Relaxed surfaces of TlAgMgCdSe4 (P2221)

Miller indices refer to the conventional cell with roughly a = 6.1 Å, b = 12.1 Å, c = 6.1 Å. A slab's termination, or an adsorbate's site, needn't be the most stable one. Unless it was free, the lattice is the bulk crystal's, which may come from another functional.

A (010) slab (2 Ag, 2 Cd, 2 Mg, 8 Se and 2 Tl atoms), relaxed in r2SCAN with the first 8 atoms held:
16
Lattice="6.1175 0 0 0 6.1186 0 0 0 24.9906" pbc="T T F"
Se 4.543 0.02 10.306
Se 1.574 3.039 10.306
Mg 3.059 1.53 11.772
Cd 0 4.589 11.789
Se 1.616 0 13.261
Se 4.502 3.059 13.261
Cd 0 1.53 14.733
Mg 3.059 4.589 14.75
Se 2.247 0.676 7.176
Se 3.87 2.383 7.176
Tl 0 1.53 8.676
Ag 3.059 4.589 8.725
Se 1.377 3.282 16.233
Se 4.74 5.896 16.233
Ag 3.059 1.53 16.522
Tl 0 4.589 18.423

A (101) slab (6 Ag, 6 Cd, 6 Mg, 24 Se and 6 Tl atoms), relaxed in r2SCAN with the first 16 atoms held:
48
Lattice="8.6523 0 0 0 12.1224 0 0 0 25.3222" pbc="T T F"
Se 5.426 9.016 11.526
Se 1.037 3.106 11.589
Se 5.454 3.106 11.554
Cd 3.245 4.589 11.572
Mg 7.571 4.572 11.572
Se 1.065 9.016 11.617
Ag 7.571 10.547 11.572
Tl 3.245 10.591 11.572
Se 7.615 0 13.691
Tl 5.409 1.532 13.735
Ag 1.083 1.575 13.735
Se 7.633 6.061 13.674
Mg 1.083 7.55 13.735
Cd 5.409 7.533 13.735
Se 3.202 0 13.778
Se 3.184 6.061 13.796
Se 5.335 3.056 6.785
Se 1.082 8.978 7.12
Se 1.072 2.982 7.164
Se 5.381 8.968 7.228
Mg 3.288 4.121 7.701
Cd 7.427 4.138 7.759
Ag 3.206 10.164 7.906
Tl 7.572 10.196 7.901
Ag 5.387 1.97 9.128
Se 3.294 6.044 9.348
Cd 1.11 7.566 9.349
Se 3.377 0.117 9.442
Tl 1.091 1.504 9.399
Mg 5.373 7.564 9.364
Se 7.42 0.155 9.525
Se 7.512 6.096 9.507
Se 1.187 9.152 15.765
Se 1.107 3.144 15.865
Se 5.357 3.09 15.922
Se 5.285 9.106 15.888
Tl 7.539 10.548 15.879
Mg 3.258 4.591 15.955
Cd 7.527 4.631 15.977
Ag 3.277 10.932 16.179
Ag 5.276 1.014 17.504
Cd 1.079 7.184 17.487
Tl 1.169 1.112 17.556
Mg 5.417 7.214 17.563
Se 3.294 5.993 18.083
Se 7.536 12.002 18.121
Se 7.533 6.037 18.204
Se 3.225 12.052 18.523

A (120) slab (6 Ag, 6 Cd, 6 Mg, 24 Se and 6 Tl atoms), relaxed in r2SCAN:
48
Lattice="6.1186 0 0 0 17.2235 0 0 0 25.3348" pbc="T T F"
Se 0.016 3.274 6.773
Se 6.1 16.101 7.079
Se 6.104 7.605 7.231
Se 6.089 11.758 7.312
Ag 1.055 1.152 7.74
Tl 1.184 5.292 7.805
Mg 1.218 9.702 7.93
Cd 1.186 13.969 7.922
Ag 4.967 3.156 9.089
Se 3.125 1.201 9.347
Tl 4.673 16.237 9.284
Cd 4.614 7.514 9.433
Mg 4.65 11.814 9.406
Se 3.179 5.271 9.546
Se 3.136 9.716 9.546
Se 3.222 13.948 9.536
Se 0.105 3.314 11.458
Se 0.037 11.782 11.532
Tl 1.608 1.046 11.569
Se 0.096 7.431 11.603
Ag 1.522 13.981 11.574
Se 0.002 16.132 11.593
Mg 1.657 5.368 11.654
Cd 1.598 9.644 11.759
Cd 4.657 3.233 13.576
Se 3.155 5.446 13.732
Mg 4.716 7.51 13.681
Se 3.061 13.969 13.742
Se 3.096 1.095 13.803
Tl 4.667 11.832 13.766
Ag 4.581 16.12 13.761
Se 3.164 9.564 13.877
Se 0.077 3.162 15.789
Se 0.12 7.607 15.788
Se 0.163 16.153 15.799
Mg 1.591 1.064 15.929
Cd 1.555 5.364 15.902
Se 0.066 11.677 15.988
Tl 1.614 13.864 16.051
Ag 1.908 9.722 16.245
Mg 4.277 3.176 17.404
Cd 4.245 16.132 17.413
Tl 4.243 7.585 17.53
Ag 4.114 11.726 17.595
Se 3.03 1.12 18.023
Se 3.044 5.273 18.104
Se 3.041 14 18.256
Se 3.076 9.604 18.562
